Relaxed structures from a DFT study of interstitial Pt in GaN (P63mc)

They can include metastable forms and reference structures, such as a clean host or a free molecule. Learned potentials proposed many of the starting structures, and made any amorphous part.

A periodic cell (Ga78N78Pt, charge +2), relaxed in HSE06:
157
Lattice="11.1438 -2.7574 5.1846 -1.592 -8.2721 10.3692 6.3679 -5.5148 -10.3692" pbc="T T T"
N 7.963 -6.432 -8.375
Ga 6.361 -7.357 -7.772
N 6.358 -7.357 -5.825
N 9.548 -7.35 -5.804
N 12.736 -7.35 -5.814
N 4.785 -4.594 -5.815
Ga 6.368 -9.192 -5.187
Ga 4.774 -6.437 -5.19
Ga 7.943 -6.424 -5.206
Ga 11.14 -6.429 -5.189
N 9.55 -9.216 -3.265
N 7.928 -6.417 -3.263
N 6.368 -9.192 -3.233
N 12.74 -9.2 -3.244
N 15.903 -9.18 -3.182
N 4.764 -6.425 -3.227
N 11.134 -6.435 -3.229
N 6.385 -3.658 -3.228
N 3.235 -3.608 -3.238
Ga 9.501 -7.377 -2.695
Ga 12.752 -7.365 -2.651
Ga 4.796 -10.125 -2.588
Ga 7.965 -10.101 -2.597
Ga 11.146 -10.098 -2.598
Ga 14.317 -10.114 -2.573
Ga 6.37 -7.357 -2.596
Ga 15.923 -7.34 -2.582
Ga 4.869 -4.609 -2.564
Ga 7.978 -4.594 -2.598
N 9.445 -7.407 -0.769
N 12.741 -7.37 -0.696
N 11.129 -4.577 -0.699
N 6.371 -12.871 -0.631
N 4.777 -10.118 -0.64
N 7.945 -10.123 -0.647
N 11.141 -10.097 -0.637
N 14.325 -10.115 -0.625
N 3.182 -7.362 -0.638
N 6.344 -7.355 -0.646
N 4.781 -4.591 -0.629
N 7.964 -4.595 -0.639
N 3.207 -1.823 -0.581
Ga 11.046 -6.485 -0.343
Ga 14.341 -6.43 -0.069
Ga 14.333 -11.959 -0.009
Ga 4.773 -11.945 0.012
Ga 7.968 -11.944 0.01
Ga 11.148 -11.934 0.001
Ga 3.191 -9.204 0.006
Ga 6.363 -9.193 -0.002
Ga 9.531 -9.2 -0.022
Ga 12.737 -9.191 -0.016
Ga 4.769 -6.441 0.009
Ga 7.934 -6.44 -0.021
Ga 6.384 -3.667 0.011
Ga 3.228 -3.657 0.073
Ga 1.626 -0.892 0.073
N 10.751 -6.649 1.607
N 14.345 -12.004 1.945
N 9.523 -9.234 1.94
N 7.896 -6.423 1.941
Pt 12.298 -5.768 1.856
N 9.481 -3.585 1.948
N 9.551 -14.698 1.978
N 7.95 -11.964 1.955
N 4.775 -11.949 1.958
N 11.133 -11.94 1.954
N 12.778 -9.294 1.952
N 3.188 -9.188 1.954
N 6.359 -9.191 1.951
N 1.59 -6.447 2.002
N 4.75 -6.428 1.954
N 3.189 -3.666 1.994
N 6.358 -3.667 1.958
Ga 6.361 -12.863 2.606
Ga 9.547 -12.861 2.602
Ga 12.717 -12.848 2.594
Ga 14.382 -10.212 2.595
Ga 4.774 -10.11 2.594
Ga 7.931 -10.138 2.591
Ga 11.121 -10.122 2.602
Ga 3.184 -7.36 2.615
Ga 6.322 -7.356 2.595
Ga 9.371 -7.446 2.63
Ga 1.587 -4.593 2.595
Ga 4.777 -4.598 2.604
Ga 7.929 -4.594 2.603
Ga 3.189 -1.829 2.624
Ga 6.358 -1.833 2.605
Ga 13.102 -7.711 2.86
Ga 11.012 -4.103 2.857
N 14.323 -15.616 4.548
N 6.363 -12.857 4.547
N 12.735 -12.857 4.544
N 1.606 -10.1 4.535
N 4.781 -10.105 4.548
N 7.961 -10.101 4.541
N 6.371 -7.348 4.546
N 9.554 -7.347 4.543
N 1.585 -4.597 4.541
N 4.779 -4.6 4.544
N 9.548 -12.861 4.552
N 11.144 -10.101 4.551
N 3.191 -7.35 4.561
N 7.963 -4.591 4.551
N 12.788 -7.397 4.672
N 11.126 -4.528 4.67
Ga 12.729 -14.689 5.183
Ga 4.783 -11.937 5.184
Ga 7.953 -11.938 5.175
Ga 11.141 -11.947 5.178
Ga 3.199 -9.183 5.183
Ga 6.373 -9.184 5.184
Ga 9.549 -9.195 5.195
Ga 1.598 -6.43 5.177
Ga 4.782 -6.429 5.193
Ga 7.953 -6.425 5.199
Ga 11.146 -6.431 5.171
Ga 3.181 -3.689 5.162
Ga 6.358 -3.679 5.179
Ga 12.735 -9.261 5.271
Ga 9.488 -3.638 5.271
N 12.745 -14.696 7.132
N 7.952 -11.931 7.123
N 11.151 -11.938 7.129
N 3.251 -9.152 7.14
N 6.388 -9.177 7.137
N 9.557 -9.186 7.14
N 1.61 -6.43 7.134
N 4.794 -6.417 7.142
N 7.969 -6.428 7.143
N 11.147 -6.43 7.12
Ga 9.546 -12.842 7.716
Ga 12.741 -12.858 7.759
Ga 4.822 -10.094 7.787
Ga 7.967 -10.098 7.776
Ga 11.133 -10.108 7.786
Ga 0.038 -7.277 7.805
Ga 3.218 -7.317 7.786
Ga 6.377 -7.343 7.778
Ga 9.558 -7.349 7.775
Ga 1.755 -10.019 7.888
N 4.781 -10.106 9.737
N 7.959 -10.1 9.732
N 11.141 -10.103 9.737
N 9.557 -7.355 9.728
N 3.189 -7.345 9.737
N 6.366 -7.343 9.73
Ga 7.96 -11.938 10.348
Ga 11.151 -11.938 10.299
Ga 3.221 -9.166 10.412
Ga 6.368 -9.176 10.363
Ga 9.55 -9.187 10.365
N 11.229 -11.944 12.314
N 6.329 -9.154 12.316
N 9.561 -9.214 12.328
Ga 7.9 -10.011 12.966

A periodic cell (Ga78N78Pt, charge +1, net moment 1 μB), relaxed in HSE06:
157
Lattice="11.1438 -2.7574 5.1846 -1.592 -8.2721 10.3692 6.3679 -5.5148 -10.3692" pbc="T T T"
N 7.96 -6.439 -8.411
Ga 6.37 -7.359 -7.775
N 6.379 -7.353 -5.824
N 9.57 -7.327 -5.826
N 12.739 -7.348 -5.833
N 4.802 -4.625 -5.822
Ga 6.362 -9.177 -5.187
Ga 9.597 -9.137 -5.179
Ga 4.788 -6.449 -5.189
Ga 7.967 -6.435 -5.188
Ga 11.158 -6.42 -5.19
N 6.37 -9.196 -3.234
N 9.556 -9.194 -3.229
N 12.733 -9.188 -3.227
N 15.916 -9.195 -3.206
N 4.779 -6.435 -3.238
N 7.959 -6.439 -3.234
N 11.142 -6.436 -3.232
N 3.178 -3.678 -3.234
N 6.365 -3.676 -3.236
Ga 4.777 -10.106 -2.595
Ga 7.96 -10.083 -2.559
Ga 11.148 -10.107 -2.586
Ga 14.321 -10.105 -2.583
Ga 6.366 -7.355 -2.599
Ga 9.547 -7.356 -2.599
Ga 12.735 -7.351 -2.6
Ga 15.924 -7.356 -2.587
Ga 4.777 -4.601 -2.598
Ga 7.951 -4.603 -2.603
N 4.783 -10.122 -0.651
N 3.197 -7.351 -0.662
N 10.93 -4.73 -0.652
N 6.364 -12.877 -0.635
N 7.945 -10.128 -0.624
N 11.14 -10.114 -0.635
N 14.317 -10.089 -0.634
N 6.358 -7.364 -0.649
N 9.499 -7.412 -0.648
N 12.724 -7.343 -0.637
N 4.756 -4.595 -0.648
N 7.894 -4.613 -0.648
N 3.187 -1.839 -0.625
Ga 4.776 -11.952 0.004
Ga 7.953 -11.964 0.002
Ga 11.143 -11.95 0.005
Ga 14.301 -11.914 0.005
Ga 3.201 -9.186 -0.035
Ga 6.361 -9.195 0
Ga 9.533 -9.231 0.007
Ga 12.729 -9.19 0.001
Ga 11.068 -6.556 0.007
Ga 14.358 -6.491 0.005
Ga 4.78 -6.432 -0.015
Ga 7.935 -6.449 -0.004
Ga 3.178 -3.677 0.006
Ga 6.329 -3.68 0.004
Ga 9.424 -3.681 0.012
Ga 1.588 -0.926 0.008
N 7.957 -11.959 1.948
N 3.221 -9.18 1.91
N 6.376 -9.19 1.948
N 1.628 -6.414 1.903
N 4.8 -6.421 1.936
N 7.96 -6.434 1.948
N 9.555 -14.706 1.952
N 4.777 -11.951 1.956
N 11.146 -11.951 1.954
N 14.327 -11.948 1.953
N 9.551 -9.204 1.954
N 12.735 -9.186 1.951
N 11.126 -6.446 1.96
N 3.189 -3.671 1.956
N 6.361 -3.673 1.952
N 9.534 -3.689 1.966
Ga 3.217 -7.343 2.55
Ga 6.368 -12.875 2.593
Ga 9.55 -12.87 2.583
Ga 12.739 -12.869 2.586
Ga 4.792 -10.112 2.581
Ga 7.957 -10.125 2.58
Ga 11.148 -10.113 2.585
Ga 14.332 -10.106 2.578
Ga 6.375 -7.356 2.587
Ga 9.532 -7.373 2.592
Ga 12.73 -7.353 2.595
Ga 1.605 -4.596 2.589
Ga 4.777 -4.591 2.592
Ga 7.931 -4.602 2.602
Ga 3.189 -1.833 2.591
Ga 6.366 -1.837 2.587
Ga 11.027 -4.666 2.747
N 1.894 -10.277 4.424
N 14.338 -15.636 4.545
N 6.381 -12.876 4.545
N 9.553 -12.867 4.53
N 12.747 -12.871 4.537
N 4.883 -10.13 4.536
N 7.984 -10.126 4.526
N 11.157 -10.104 4.539
Pt 1.136 -8.426 4.491
N 6.415 -7.354 4.543
N 3.305 -7.312 4.525
N 9.559 -7.347 4.536
N 12.734 -7.34 4.54
N 4.796 -4.575 4.547
N 1.633 -4.514 4.545
N 7.96 -4.59 4.552
N 11.112 -4.62 4.643
Ga 11.145 -11.955 5.143
Ga 9.549 -9.186 5.138
Ga 12.761 -9.183 5.144
Ga 12.742 -14.716 5.156
Ga 4.796 -11.967 5.179
Ga 7.967 -11.954 5.178
Ga 6.435 -9.188 5.188
Ga 11.142 -6.465 5.224
Ga 4.868 -6.399 5.193
Ga 7.984 -6.424 5.191
Ga 6.38 -3.659 5.189
Ga 9.531 -3.669 5.227
Ga 3.388 -9.218 5.254
Ga 1.763 -6.238 5.291
N 12.738 -14.743 7.099
N 7.955 -11.951 7.138
N 11.133 -11.958 7.092
N 6.371 -9.189 7.143
N 9.503 -9.163 7.076
N 4.788 -6.431 7.142
N 7.958 -6.422 7.14
N 3.202 -9.199 7.171
N 11.145 -6.451 7.166
N 1.606 -6.418 7.187
Ga 11.121 -10.045 7.601
Ga 12.784 -12.904 7.663
Ga 9.55 -12.869 7.755
Ga 1.609 -10.131 7.804
Ga 4.8 -10.125 7.802
Ga 7.961 -10.114 7.768
Ga 3.207 -7.353 7.798
Ga 6.378 -7.352 7.783
Ga -0.006 -7.344 7.791
Ga 9.54 -7.347 7.783
N 11.074 -9.679 9.539
N 4.777 -10.114 9.744
N 7.955 -10.12 9.733
N 3.186 -7.356 9.739
N 6.364 -7.352 9.734
N 9.515 -7.288 9.733
Ga 3.185 -9.191 10.376
Ga 6.358 -9.184 10.375
Ga 9.476 -9.099 10.386
Ga 10.663 -12.284 10.743
N 6.373 -9.195 12.324
N 9.549 -9.199 12.321
N 11.048 -12.02 12.529
Ga 7.956 -10.118 12.97
